Relaxed point defects in TeCd4Si3Be3O12 (P-43n)

Each is one defect in a periodic cell, named by the atoms that it adds and removes. Nearby atoms may have rearranged, and its site needn't be the most stable one. Unless it was free, the lattice is the bulk crystal's, which may come from another functional.

One interstitial Cd atom (Be12Cd17O48Si12Te4, charge +1, atomic moments summing to 0.7 μB), loosely relaxed in r2SCAN:
93
Lattice="8.5905 8.5905 0 8.5905 0 -8.5905 0 8.5905 -8.5905" pbc="T T T"
Cd 10.161 10.161 -15.601
Cd 15.595 15.609 -15.616
Cd 14.168 11.602 -14.162
O 7.295 7.296 -13.437
O 9.885 9.884 -13.423
Si 8.572 6.43 -12.924
Be 6.435 8.581 -12.91
Be 10.747 8.606 -12.914
Si 8.596 10.739 -12.906
Te 12.607 13.144 -12.641
O 9.842 7.336 -12.454
O 7.359 9.813 -12.398
O 8.083 5.56 -11.634
O 5.553 8.096 -11.623
O 11.625 9.097 -11.627
O 9.08 11.62 -11.622
Cd 5.957 5.96 -11.227
Cd 11.222 11.225 -11.23
Be 8.572 4.273 -10.755
Si 12.913 8.604 -10.756
Si 4.295 8.619 -10.725
Be 8.559 12.882 -10.729
Cd 10.417 6.76 -10.428
Cd 7.06 10.11 -10.254
Cd 15.602 10.176 -10.169
Cd 10.21 15.557 -10.217
O 7.294 3.765 -9.893
O 12.441 7.334 -9.851
O 13.423 9.882 -9.891
O 9.843 4.735 -9.849
O 3.769 7.363 -9.824
O 4.872 9.86 -9.826
O 7.308 12.296 -9.822
O 9.815 13.408 -9.825
O 5.554 5.563 -9.089
O 11.613 11.624 -9.093
Te 8.825 8.364 -8.84
Si 6.439 4.282 -8.605
Si 10.749 4.264 -8.579
Be 12.903 6.429 -8.579
Be 4.294 6.458 -8.568
Be 4.294 10.731 -8.577
Be 12.897 10.741 -8.605
Si 6.438 12.875 -8.573
Si 10.715 12.882 -8.569
Te 8.615 17.142 -8.632
O 5.557 3.028 -8.062
O 11.614 5.556 -8.087
O 3.017 5.557 -8.042
O 5.554 11.631 -7.93
O 7.367 4.795 -7.37
O 12.38 9.816 -7.375
O 9.883 3.75 -7.303
O 13.414 7.293 -7.304
O 4.881 7.365 -7.317
O 3.741 9.844 -7.346
O 9.816 12.304 -7.328
O 7.338 13.437 -7.343
Cd 7.184 9.995 -7.18
Cd 7.07 6.938 -7.07
Cd 10.234 10.11 -7.081
Be 8.571 12.886 -6.456
Be 8.597 4.279 -6.445
Si 4.299 8.612 -6.447
Si 12.895 8.581 -6.449
Cd 11.221 5.954 -5.957
Cd 5.882 2.706 -5.889
Cd 2.694 5.898 -5.872
O 5.557 0.534 -5.568
O 8.053 3.032 -5.567
O 0.523 5.514 -5.563
O 9.083 5.566 -5.564
O 11.612 8.097 -5.565
O 5.538 9.253 -5.553
O 3.073 8.062 -5.544
O 7.925 11.633 -5.547
O 7.319 7.362 -4.879
O 9.81 9.866 -4.89
Te 4.293 4.313 -4.283
Si 8.559 6.461 -4.304
Be 6.445 8.607 -4.299
Be 10.719 8.618 -4.303
Si 8.565 10.74 -4.308
O 9.816 7.359 -3.777
O 7.33 9.844 -3.751
O 0.527 3.051 -3.081
O 5.552 8.06 -3.08
O 3.03 0.554 -3.028
O 8.03 5.566 -3.04
Cd 2.693 2.724 -2.703
Cd 5.859 5.885 -2.701
O 3.079 3.04 -0.532
O 5.53 5.507 -0.535

One interstitial Be atom (Be13Cd16O48Si12Te4, charge +2), loosely relaxed in r2SCAN:
93
Lattice="8.5905 8.5905 0 8.5905 0 -8.5905 0 8.5905 -8.5905" pbc="T T T"
Cd 15.585 15.836 -15.767
Cd 10.167 10.194 -15.556
Cd 15.142 13.139 -13.644
O 7.336 7.264 -13.549
O 9.898 9.838 -13.389
Si 8.617 6.443 -12.952
Be 6.439 8.562 -12.957
Be 10.777 8.588 -12.854
Si 8.597 10.7 -12.909
Te 12.646 13.007 -12.785
O 9.857 7.291 -12.378
O 7.36 9.77 -12.408
O 7.913 5.483 -11.808
O 5.516 8.099 -11.702
O 9.056 11.607 -11.631
O 11.547 9.047 -11.508
Cd 5.698 5.978 -11.158
Cd 11.195 11.18 -11.218
Be 8.524 4.255 -10.85
Si 12.904 8.527 -10.771
Si 4.292 8.651 -10.76
Be 8.575 12.876 -10.71
Cd 7.052 10.146 -10.257
Cd 10.276 15.535 -10.289
Cd 10.292 6.932 -10.194
Cd 15.602 10.157 -10.133
O 9.842 4.721 -9.982
O 7.293 3.765 -9.928
O 12.488 7.207 -9.904
O 3.835 7.362 -9.851
O 13.454 9.767 -9.875
O 4.874 9.887 -9.86
O 9.896 13.392 -9.886
O 7.401 12.286 -9.691
O 5.532 5.517 -9.055
O 11.704 11.635 -9.128
Si 10.714 4.277 -8.654
Te 8.603 8.502 -8.662
Te 0.153 8.605 -8.697
Si 6.45 4.242 -8.614
Be 12.867 6.345 -8.574
Be 4.303 10.696 -8.573
Be 12.929 10.681 -8.622
Si 10.795 12.884 -8.624
Be 4.301 6.466 -8.546
Si 6.477 12.764 -8.45
O 5.61 2.947 -8.097
O 11.485 5.621 -8.131
O 3.024 5.575 -8.038
O 5.792 11.407 -7.736
O 9.83 3.739 -7.401
O 7.347 4.759 -7.364
O 3.701 9.803 -7.406
O 12.358 9.788 -7.392
O 9.847 12.302 -7.415
O 4.858 7.344 -7.293
O 13.394 7.252 -7.331
O 7.34 13.498 -7.23
Cd 7.036 6.914 -7.052
Cd 10.204 10.101 -7.1
Be 8.765 13.071 -6.668
Be 8.584 4.239 -6.467
Si 12.886 8.553 -6.474
Si 4.353 8.657 -6.471
Be 6.382 10.614 -6.452
Cd 11.165 5.956 -5.967
Cd 5.899 2.686 -5.911
Cd 2.875 5.949 -5.838
O 5.721 9.346 -5.785
O 5.602 0.491 -5.654
O 7.669 11.282 -5.702
O 8.084 2.955 -5.606
O 0.616 5.477 -5.556
O 9.063 5.478 -5.528
O 11.641 8.073 -5.548
O 3.209 8.123 -5.442
O 7.288 7.292 -4.891
O 9.77 9.801 -4.946
Si 8.475 10.589 -4.379
Te 4.312 4.224 -4.272
Si 8.526 6.406 -4.295
Be 6.451 8.552 -4.335
Be 10.702 8.587 -4.325
O 9.798 7.318 -3.816
O 7.35 9.679 -3.669
O 0.414 3.072 -3.278
O 5.448 8.005 -3.215
O 2.984 0.557 -3.022
O 7.998 5.55 -2.997
Cd 2.587 2.738 -2.715
Cd 5.818 5.85 -2.607
O 3.152 3.106 -0.542
O 5.46 5.302 -0.415

One interstitial Be atom (Be13Cd16O48Si12Te4, charge +1, atomic moments summing to 0.6 μB), loosely relaxed in r2SCAN:
93
Lattice="8.5905 8.5905 0 8.5905 0 -8.5905 0 8.5905 -8.5905" pbc="T T T"
Cd 15.846 15.978 -15.85
Cd 10.217 10.21 -15.532
Cd 14.372 14.116 -14.329
O 7.402 7.312 -13.556
O 9.861 9.802 -13.396
Si 8.598 6.378 -12.917
Be 6.447 8.542 -12.924
Be 10.787 8.57 -12.882
Si 8.573 10.685 -12.916
Te 12.723 12.534 -12.728
O 9.921 7.228 -12.491
O 7.341 9.766 -12.387
O 5.54 8.003 -11.682
O 9.021 11.611 -11.655
O 8.004 5.639 -11.595
O 11.509 8.993 -11.495
Cd 5.735 5.782 -11.271
Cd 11.084 11.12 -11.075
Be 8.554 4.314 -10.807
Si 12.887 8.525 -10.763
Si 4.313 8.588 -10.764
Be 8.541 12.858 -10.721
Cd 10.28 6.908 -10.289
Cd 10.274 15.452 -10.285
Cd 7.061 10.081 -10.225
Cd 15.529 10.219 -10.231
O 7.325 3.777 -9.889
O 9.903 4.729 -9.921
O 12.489 7.198 -9.896
O 4.884 9.835 -9.861
O 13.407 9.776 -9.861
O 3.805 7.326 -9.85
O 7.344 12.246 -9.786
O 9.836 13.343 -9.819
O 5.5 5.483 -9.088
O 11.658 11.623 -9.017
Te 8.672 8.483 -8.678
Si 6.441 4.247 -8.599
Si 10.774 4.294 -8.596
Be 12.895 6.339 -8.576
Be 4.34 10.684 -8.575
Be 12.916 10.681 -8.582
Be 4.294 6.442 -8.55
Si 6.489 12.766 -8.515
Si 10.725 12.87 -8.526
O 5.612 2.94 -8.083
O 2.979 5.58 -8.003
O 11.566 5.602 -8.016
O 5.811 11.423 -7.762
O 9.854 3.752 -7.364
O 13.534 7.278 -7.366
O 3.732 9.8 -7.414
O 12.38 9.754 -7.365
O 7.392 13.519 -7.37
O 7.332 4.775 -7.348
O 4.897 7.353 -7.322
O 9.802 12.268 -7.322
Cd 7.063 6.938 -7.061
Cd 10.224 10.094 -7.081
Be 8.577 4.24 -6.461
Si 12.918 8.517 -6.463
Si 4.402 8.66 -6.484
Be 8.562 12.81 -6.478
Be 6.405 10.74 -6.406
Cd 5.862 2.689 -5.881
Cd 11.234 5.768 -5.756
Cd 2.709 5.956 -5.806
O 5.764 9.382 -5.808
O 7.76 11.385 -5.761
O 5.594 0.486 -5.604
O 8.062 2.938 -5.619
O 11.668 7.981 -5.564
O 0.518 5.346 -5.475
O 9.057 5.472 -5.513
O 3.254 8.137 -5.454
O 7.299 7.318 -4.885
O 9.806 9.837 -4.916
Be 6.466 8.609 -4.362
Si 8.505 10.687 -4.409
Te 4.271 4.244 -4.285
Si 8.528 6.419 -4.294
Be 10.728 8.577 -4.335
O 9.818 7.31 -3.818
O 7.361 9.761 -3.742
O 0.439 3.131 -3.264
O 5.467 8.063 -3.203
O 3.035 0.533 -3.052
O 8.003 5.576 -2.986
Cd 2.593 2.706 -2.676
Cd 5.802 5.864 -2.651
O 3.188 3.107 -0.51
O 5.445 5.285 -0.476
Te 0.258 0.179 -0.27

O in place of one Cd atom (Be12Cd15O49Si12Te4, charge +2), relaxed in r2SCAN:
92
Lattice="8.5905 8.5905 0 8.5905 0 -8.5905 0 8.5905 -8.5905" pbc="T T T"
O 8.959 9.765 -16.292
Cd 15.304 15.386 -15.372
O 7.331 7.3 -13.396
O 9.926 9.913 -13.297
Si 8.611 6.422 -12.882
Be 6.46 8.597 -12.901
Be 10.691 8.616 -12.894
Si 8.626 10.749 -12.913
Te 12.751 13.013 -12.749
O 7.335 9.841 -12.43
O 9.833 7.329 -12.346
O 8.078 5.509 -11.637
O 5.583 8.087 -11.613
O 11.638 9.056 -11.598
O 9.033 11.628 -11.573
Cd 5.962 5.926 -11.255
Cd 11.166 11.163 -11.317
Cd 10.874 14.867 -10.866
Be 8.619 4.289 -10.723
Si 12.869 8.517 -10.706
Si 4.34 8.65 -10.747
Be 8.518 12.879 -10.717
Cd 7.12 10.156 -10.278
Cd 15.331 10.412 -10.296
Cd 10.168 7.004 -10.208
O 9.933 4.794 -9.918
O 12.342 7.218 -9.883
O 7.382 3.803 -9.775
O 3.792 7.418 -9.802
O 4.861 9.903 -9.831
O 7.281 12.304 -9.807
O 9.781 13.392 -9.785
O 13.388 9.727 -9.735
O 5.535 5.555 -9.118
O 11.604 11.608 -9.139
Si 10.641 4.28 -8.556
Be 12.89 6.383 -8.633
Te 8.575 8.551 -8.608
Be 4.411 10.74 -8.588
Be 12.83 10.72 -8.551
Si 6.431 12.88 -8.563
Si 10.726 12.855 -8.561
Si 6.419 4.31 -8.543
Be 4.31 6.439 -8.544
Te 1.933 9.539 -8.528
O 5.543 3.008 -8.1
O 11.78 5.339 -8.122
O 3.036 5.54 -8.073
O 5.436 11.708 -7.97
O 13.313 7.337 -7.371
O 3.606 9.755 -7.4
O 9.78 3.931 -7.294
O 7.24 4.838 -7.255
O 4.832 7.352 -7.299
O 12.297 9.87 -7.27
O 9.852 12.327 -7.293
O 7.331 13.381 -7.297
Cd 7.021 6.995 -6.973
Cd 10.118 10.146 -7.015
Be 8.551 4.314 -6.392
Si 4.239 8.54 -6.372
Si 12.816 8.581 -6.428
Be 8.605 12.865 -6.412
Cd 11.185 5.842 -6.025
Cd 5.988 2.598 -5.943
Cd 2.704 5.819 -5.867
Cd 5.837 11.414 -5.757
O 5.541 0.448 -5.583
O 0.536 5.539 -5.554
O 2.977 7.995 -5.552
O 8.037 3.125 -5.476
O 9.062 5.645 -5.523
O 11.583 8.015 -5.524
O 5.428 9.236 -5.523
O 8.014 11.644 -5.496
O 7.277 7.401 -4.813
O 9.833 9.872 -4.815
Te 4.418 4.287 -4.379
Si 8.519 6.503 -4.257
Be 6.381 8.616 -4.273
Be 10.711 8.612 -4.287
Si 8.564 10.729 -4.268
O 9.767 7.422 -3.705
O 7.287 9.862 -3.729
O 3.067 0.58 -3.034
Cd 2.706 2.793 -2.961
O 0.513 2.973 -2.972
O 8.03 5.58 -3.008
O 5.559 8.058 -3.005
Cd 5.864 5.88 -2.693
O 2.758 2.766 -0.467
O 5.644 5.608 -0.499

O in place of one Cd atom (Be12Cd15O49Si12Te4, charge +4), loosely relaxed in r2SCAN:
92
Lattice="8.5905 8.5905 0 8.5905 0 -8.5905 0 8.5905 -8.5905" pbc="T T T"
Te 10.408 10.381 -16.013
Cd 15.231 15.218 -15.295
O 10.683 10.683 -14.078
O 9.711 9.717 -13.483
O 7.326 7.325 -13.403
Si 8.579 6.402 -12.902
Be 10.774 8.432 -12.88
Be 6.402 8.578 -12.904
Si 8.461 10.78 -12.9
Te 12.912 12.915 -12.85
O 9.826 7.295 -12.37
O 7.319 9.804 -12.361
O 11.599 9.089 -11.692
O 9.131 11.628 -11.714
O 8.059 5.518 -11.641
O 5.52 8.069 -11.642
Cd 5.922 5.932 -11.277
Cd 11.298 11.268 -11.293
Be 8.599 4.269 -10.786
Si 12.829 8.525 -10.77
Si 4.268 8.616 -10.77
Be 8.534 12.846 -10.771
Cd 10.503 15.208 -10.555
Cd 15.195 10.512 -10.545
Cd 10.104 7.035 -10.204
Cd 7.016 10.098 -10.19
O 9.925 4.795 -9.955
O 12.288 7.259 -9.903
O 4.796 9.913 -9.932
O 7.264 12.283 -9.924
O 7.397 3.766 -9.803
O 3.753 7.403 -9.802
O 13.328 9.775 -9.842
O 9.763 13.351 -9.828
O 5.541 5.546 -9.142
O 11.599 11.604 -9.148
Be 4.401 10.693 -8.663
Si 6.419 12.835 -8.653
Si 6.422 4.293 -8.594
Si 10.699 4.352 -8.645
Be 4.285 6.421 -8.593
Be 12.855 6.428 -8.643
Te 8.583 8.562 -8.575
Be 12.837 10.721 -8.595
Si 10.714 12.849 -8.592
O 5.544 3.006 -8.135
O 3.002 5.549 -8.126
O 5.488 11.619 -8.061
O 11.637 5.472 -8.025
O 9.752 3.685 -7.42
O 13.359 7.358 -7.411
O 3.695 9.757 -7.418
O 7.352 13.339 -7.414
O 7.29 4.822 -7.326
O 4.813 7.303 -7.333
O 12.337 9.884 -7.308
O 9.877 12.333 -7.3
Cd 6.989 6.994 -7.056
Cd 10.162 10.159 -7.036
Si 12.853 8.597 -6.467
Be 8.594 12.839 -6.468
Be 8.456 4.291 -6.399
Si 4.261 8.49 -6.406
Cd 5.759 2.666 -5.956
Cd 2.651 5.771 -5.943
Cd 5.884 11.306 -5.87
Cd 11.276 5.893 -5.826
O 5.547 0.486 -5.587
O 7.993 2.966 -5.635
O 0.476 5.537 -5.594
O 9.102 5.487 -5.568
O 2.932 8.011 -5.633
O 11.61 8.042 -5.574
O 8.032 11.604 -5.574
O 5.455 9.142 -5.55
O 7.264 7.281 -4.882
O 9.872 9.871 -4.851
Te 4.339 4.349 -4.323
Si 8.525 6.409 -4.344
Be 6.398 8.535 -4.332
Be 10.707 8.581 -4.345
Si 8.575 10.704 -4.336
O 9.783 7.333 -3.843
O 7.332 9.776 -3.824
O 8.045 5.533 -3.06
O 5.518 8.043 -3.059
O 2.976 0.495 -3.045
Cd 2.661 2.663 -3.036
O 0.484 2.979 -3.043
Cd 5.889 5.89 -2.696
O 5.522 5.517 -0.54
O 2.814 2.819 -0.296

O in place of one Cd atom (Be12Cd15O49Si12Te4, charge -2), loosely relaxed in r2SCAN:
92
Lattice="8.5905 8.5905 0 8.5905 0 -8.5905 0 8.5905 -8.5905" pbc="T T T"
Te 17.133 17.125 -17.136
O 9.257 9.281 -15.575
Cd 15.541 15.561 -15.608
O 7.303 7.291 -13.445
O 9.997 9.979 -13.173
Si 8.588 6.444 -12.907
Be 6.455 8.583 -12.915
Be 10.757 8.636 -12.908
Si 8.637 10.757 -12.91
Te 12.868 12.875 -12.892
O 9.83 7.349 -12.379
O 7.359 9.83 -12.417
O 8.054 5.563 -11.638
O 5.569 8.056 -11.64
O 11.687 9.064 -11.585
O 9.029 11.682 -11.597
Cd 11.2 11.218 -11.408
Cd 5.879 5.88 -11.319
Si 4.318 8.614 -10.753
Be 8.607 4.317 -10.743
Si 12.942 8.575 -10.702
Be 8.568 12.928 -10.727
Cd 7.022 10.224 -10.26
Cd 10.231 6.993 -10.225
Cd 15.643 10.216 -10.138
Cd 10.203 15.636 -10.109
O 9.89 4.83 -9.898
O 4.854 9.891 -9.9
O 7.349 3.799 -9.828
O 12.384 7.318 -9.831
O 3.792 7.367 -9.842
O 13.466 9.829 -9.81
O 7.323 12.373 -9.842
O 9.836 13.446 -9.841
O 11.613 11.609 -9.184
O 5.553 5.566 -9.146
Si 6.438 4.32 -8.579
Si 10.725 4.273 -8.584
Be 12.897 6.429 -8.589
Be 4.308 6.454 -8.584
Te 8.569 8.566 -8.636
Be 4.266 10.728 -8.576
Be 12.874 10.74 -8.607
Si 6.444 12.901 -8.586
Si 10.739 12.866 -8.62
O 5.528 3.064 -8.063
O 3.048 5.527 -8.081
O 11.673 5.531 -8.106
O 5.535 11.669 -8.078
O 9.85 12.328 -7.356
O 9.827 3.928 -7.33
O 7.288 4.853 -7.3
O 4.819 7.294 -7.295
O 13.38 7.322 -7.317
O 3.915 9.848 -7.345
O 12.321 9.84 -7.341
O 7.342 13.403 -7.327
Cd 6.987 7.02 -6.957
Cd 10.143 10.153 -7.016
Be 8.61 4.295 -6.44
Si 4.287 8.607 -6.44
Si 12.842 8.579 -6.44
Be 8.588 12.861 -6.447
Cd 11.248 5.797 -5.96
Cd 5.962 2.669 -5.906
Cd 2.695 5.95 -5.92
Cd 5.796 11.236 -5.935
O 11.582 8.027 -5.566
O 8.024 11.598 -5.577
O 5.508 0.523 -5.55
O 8.044 3.111 -5.498
O 0.542 5.518 -5.545
O 9.105 5.585 -5.501
O 3.102 8.036 -5.488
O 5.569 9.083 -5.513
O 7.36 7.372 -4.811
O 9.825 9.837 -4.837
Te 4.275 4.27 -4.36
Be 6.45 8.593 -4.261
Be 10.731 8.582 -4.291
Si 8.571 10.74 -4.304
Si 8.594 6.473 -4.249
O 9.846 7.358 -3.701
O 7.328 9.863 -3.731
O 3.065 0.546 -3.068
O 0.528 3.057 -3.068
O 8.026 5.617 -2.986
O 5.617 8.03 -2.98
Cd 2.703 2.721 -2.688
Cd 5.837 5.836 -2.729
O 3.04 3.044 -0.562
O 5.596 5.593 -0.531

O in place of one Cd atom (Be12Cd15O49Si12Te4, charge +3, atomic moments summing to 0.8 μB), loosely relaxed in r2SCAN:
92
Lattice="8.5905 8.5905 0 8.5905 0 -8.5905 0 8.5905 -8.5905" pbc="T T T"
O 9.063 9.653 -16.142
Cd 15.326 15.395 -15.376
O 7.344 7.32 -13.394
O 9.939 9.942 -13.241
Si 8.611 6.426 -12.876
Be 6.45 8.592 -12.887
Be 10.718 8.573 -12.872
Si 8.582 10.759 -12.885
Te 12.754 13.005 -12.764
O 7.331 9.844 -12.388
O 9.834 7.333 -12.335
O 8.081 5.513 -11.633
O 5.578 8.076 -11.609
O 11.622 9.074 -11.604
O 9.049 11.679 -11.625
Cd 5.964 5.917 -11.265
Cd 11.202 11.197 -11.292
Cd 10.918 14.839 -10.911
Si 4.333 8.647 -10.753
Be 8.624 4.286 -10.725
Si 12.858 8.527 -10.709
Be 8.518 12.908 -10.694
Cd 15.299 10.444 -10.344
Cd 10.161 6.988 -10.188
Cd 7.082 10.143 -10.219
O 9.942 4.786 -9.923
O 12.337 7.229 -9.882
O 7.389 3.803 -9.768
O 3.777 7.427 -9.794
O 13.372 9.745 -9.75
O 4.849 9.906 -9.844
O 7.298 12.3 -9.802
O 9.793 13.396 -9.799
O 5.547 5.572 -9.124
O 11.588 11.6 -9.138
Si 10.649 4.274 -8.559
Be 4.311 6.44 -8.551
Be 12.888 6.39 -8.625
Te 8.584 8.533 -8.586
Be 4.4 10.747 -8.593
Be 12.824 10.721 -8.556
Si 6.435 12.877 -8.562
Si 10.721 12.86 -8.564
Si 6.419 4.32 -8.549
Te 1.94 9.522 -8.547
O 5.527 3.025 -8.112
O 11.762 5.357 -8.109
O 3.047 5.532 -8.083
O 5.449 11.695 -7.975
O 13.335 7.349 -7.373
O 3.612 9.731 -7.429
O 9.769 3.92 -7.304
O 4.819 7.331 -7.286
O 12.311 9.881 -7.262
O 9.853 12.34 -7.292
O 7.333 13.386 -7.299
O 7.228 4.833 -7.244
Cd 7.009 7.001 -6.977
Cd 10.13 10.161 -7.004
Be 8.547 4.326 -6.419
Si 4.239 8.538 -6.381
Si 12.823 8.584 -6.426
Be 8.603 12.87 -6.411
Cd 5.935 2.603 -5.976
Cd 11.171 5.854 -6.017
Cd 2.692 5.828 -5.906
Cd 5.853 11.406 -5.769
O 5.537 0.467 -5.563
O 2.961 8.012 -5.557
O 8.042 3.044 -5.544
O 0.54 5.546 -5.549
O 9.047 5.593 -5.498
O 11.587 8.012 -5.532
O 5.424 9.233 -5.532
O 8.022 11.649 -5.499
O 7.278 7.395 -4.817
O 9.835 9.869 -4.817
Te 4.408 4.314 -4.374
Si 8.514 6.495 -4.255
Be 6.377 8.617 -4.286
Be 10.71 8.606 -4.294
Si 8.567 10.728 -4.273
O 9.776 7.4 -3.724
O 7.285 9.862 -3.747
O 3.065 0.577 -3.044
Cd 2.706 2.782 -2.966
O 0.514 2.969 -2.973
O 8.017 5.582 -3
O 5.537 8.071 -3.023
Cd 5.862 5.909 -2.671
O 2.776 2.774 -0.46
O 5.629 5.594 -0.5

O in place of one Cd atom (Be12Cd15O49Si12Te4, charge -1, atomic moments summing to 0.7 μB), loosely relaxed in r2SCAN:
92
Lattice="8.5905 8.5905 0 8.5905 0 -8.5905 0 8.5905 -8.5905" pbc="T T T"
O 9.227 9.236 -15.798
Cd 15.503 15.521 -15.506
O 7.356 7.343 -13.423
O 9.92 9.906 -13.231
Si 8.613 6.444 -12.884
Be 6.456 8.61 -12.888
Be 10.749 8.623 -12.903
Si 8.62 10.752 -12.902
Te 12.874 12.873 -12.882
O 9.866 7.322 -12.351
O 7.327 9.867 -12.383
O 8.054 5.559 -11.633
O 5.566 8.059 -11.636
O 11.686 9.087 -11.608
O 9.058 11.685 -11.616
Cd 11.209 11.226 -11.392
Cd 5.887 5.891 -11.293
Be 8.62 4.32 -10.733
Si 4.324 8.628 -10.745
Si 12.92 8.569 -10.71
Be 8.565 12.912 -10.732
Cd 10.209 6.993 -10.189
Cd 7.023 10.212 -10.222
Cd 15.516 10.311 -10.222
Cd 10.309 15.509 -10.206
O 9.897 4.829 -9.886
O 4.855 9.9 -9.89
O 7.317 12.366 -9.856
O 7.364 3.809 -9.809
O 12.366 7.309 -9.846
O 3.807 7.38 -9.824
O 13.432 9.815 -9.794
O 9.824 13.412 -9.823
O 11.618 11.609 -9.169
O 5.553 5.565 -9.127
Si 6.442 4.323 -8.559
Si 10.736 4.275 -8.574
Be 12.9 6.435 -8.603
Be 4.314 6.456 -8.566
Te 8.563 8.566 -8.614
Be 4.271 10.74 -8.567
Be 12.866 10.741 -8.587
Si 6.453 12.914 -8.598
Si 10.741 12.857 -8.598
O 5.544 3.049 -8.068
O 3.035 5.541 -8.087
O 11.689 5.531 -8.092
O 5.541 11.695 -8.065
O 13.414 7.361 -7.352
O 7.383 13.439 -7.36
O 9.834 3.908 -7.325
O 7.29 4.852 -7.283
O 4.815 7.295 -7.282
O 3.902 9.854 -7.341
O 12.323 9.858 -7.316
O 9.864 12.326 -7.328
Cd 6.981 7.018 -6.954
Cd 10.143 10.147 -7.016
Be 8.612 4.283 -6.436
Si 4.278 8.61 -6.436
Si 12.857 8.592 -6.437
Be 8.601 12.868 -6.44
Cd 5.943 2.689 -5.89
Cd 11.243 5.795 -5.95
Cd 2.71 5.94 -5.911
Cd 5.795 11.23 -5.93
O 5.538 0.519 -5.557
O 0.538 5.54 -5.55
O 11.607 8.021 -5.56
O 8.021 11.616 -5.567
O 8.042 3.081 -5.517
O 9.106 5.568 -5.491
O 3.071 8.04 -5.51
O 5.552 9.084 -5.5
O 7.345 7.357 -4.806
O 9.835 9.848 -4.838
Te 4.268 4.273 -4.324
Si 8.587 6.468 -4.252
Be 6.443 8.585 -4.264
Be 10.74 8.592 -4.296
Si 8.58 10.746 -4.307
O 9.838 7.369 -3.716
O 7.339 9.852 -3.74
O 3.058 0.543 -3.053
O 0.523 3.048 -3.051
O 8.04 5.624 -2.97
O 5.619 8.043 -2.966
Cd 2.705 2.725 -2.679
Cd 5.838 5.839 -2.742
O 3.045 3.044 -0.555
O 5.62 5.62 -0.535
Te 8.496 8.495 -0.186

O in place of one Be atom (Be11Cd16O49Si12Te4, charge +2), loosely relaxed in r2SCAN:
92
Lattice="8.5905 8.5905 0 8.5905 0 -8.5905 0 8.5905 -8.5905" pbc="T T T"
Cd 10.183 10.151 -15.807
Cd 15.549 15.619 -15.667
O 9.613 9.762 -13.648
O 7.33 7.377 -13.475
Si 8.502 6.433 -12.956
Te 12.963 12.937 -12.953
O 10.478 8.493 -12.852
Be 6.389 8.606 -12.883
Si 8.49 10.745 -12.857
O 9.751 7.552 -12.253
O 7.274 9.85 -12.303
O 9.15 11.589 -11.657
O 8.153 5.684 -11.588
O 5.541 8.04 -11.64
Cd 5.889 5.889 -11.273
O 11.636 9.358 -11.346
Cd 11.34 11.515 -11.308
Be 8.624 4.326 -10.738
Si 4.285 8.575 -10.747
Si 12.913 8.591 -10.666
Be 8.606 12.869 -10.741
Cd 15.621 10.244 -10.229
Cd 10.209 15.552 -10.227
Cd 6.942 10.207 -10.143
O 7.341 3.81 -9.891
O 3.764 7.306 -9.871
O 9.9 13.374 -9.886
O 9.867 4.827 -9.833
Cd 10.193 6.991 -9.837
O 12.349 7.304 -9.849
O 4.805 9.823 -9.837
O 13.503 9.806 -9.758
O 7.366 12.354 -9.835
O 5.583 5.566 -9.133
O 11.665 11.616 -9.124
Si 6.468 4.309 -8.607
Si 10.749 4.279 -8.573
Be 4.317 6.435 -8.631
Be 12.896 6.42 -8.572
Be 4.31 10.735 -8.587
Be 12.909 10.75 -8.566
Si 6.47 12.884 -8.578
Si 10.78 12.876 -8.608
Te 8.525 8.68 -8.523
O 5.583 3.053 -8.074
O 3.085 5.538 -8.087
O 5.587 11.61 -8.06
O 11.605 5.566 -8.048
O 4.903 7.35 -7.404
O 9.858 3.736 -7.323
O 7.364 4.82 -7.349
O 13.396 7.347 -7.341
O 3.753 9.843 -7.319
O 12.366 9.882 -7.309
O 9.901 12.392 -7.315
O 7.365 13.448 -7.335
Cd 7.041 6.963 -6.963
Cd 10.216 10.214 -6.961
Be 8.607 4.29 -6.454
Si 4.309 8.562 -6.493
Be 8.607 12.897 -6.463
Si 12.875 8.601 -6.439
Cd 5.844 2.699 -5.924
Cd 2.807 5.587 -5.916
Cd 11.279 5.913 -5.86
Cd 5.911 11.241 -5.892
O 3.044 7.76 -5.811
O 5.545 0.537 -5.554
O 8.05 3.01 -5.565
O 9.11 5.547 -5.563
O 11.606 8.078 -5.569
O 8.075 11.66 -5.567
O 0.597 5.589 -5.528
O 5.49 9.096 -5.523
O 7.316 7.325 -4.803
O 9.844 9.863 -4.813
Si 8.587 6.435 -4.297
Be 6.422 8.588 -4.289
Be 10.727 8.593 -4.299
Si 8.585 10.759 -4.307
Te 4.372 4.223 -4.19
O 9.851 7.321 -3.786
O 7.307 9.878 -3.8
O 0.52 3.075 -3.055
O 3.026 0.519 -3.038
O 8.079 5.528 -3.041
O 5.514 8.064 -3.038
Cd 2.676 2.668 -2.688
Cd 5.924 5.916 -2.675
O 3.042 3.023 -0.516
O 5.561 5.543 -0.51
Te 8.551 8.552 -0.104
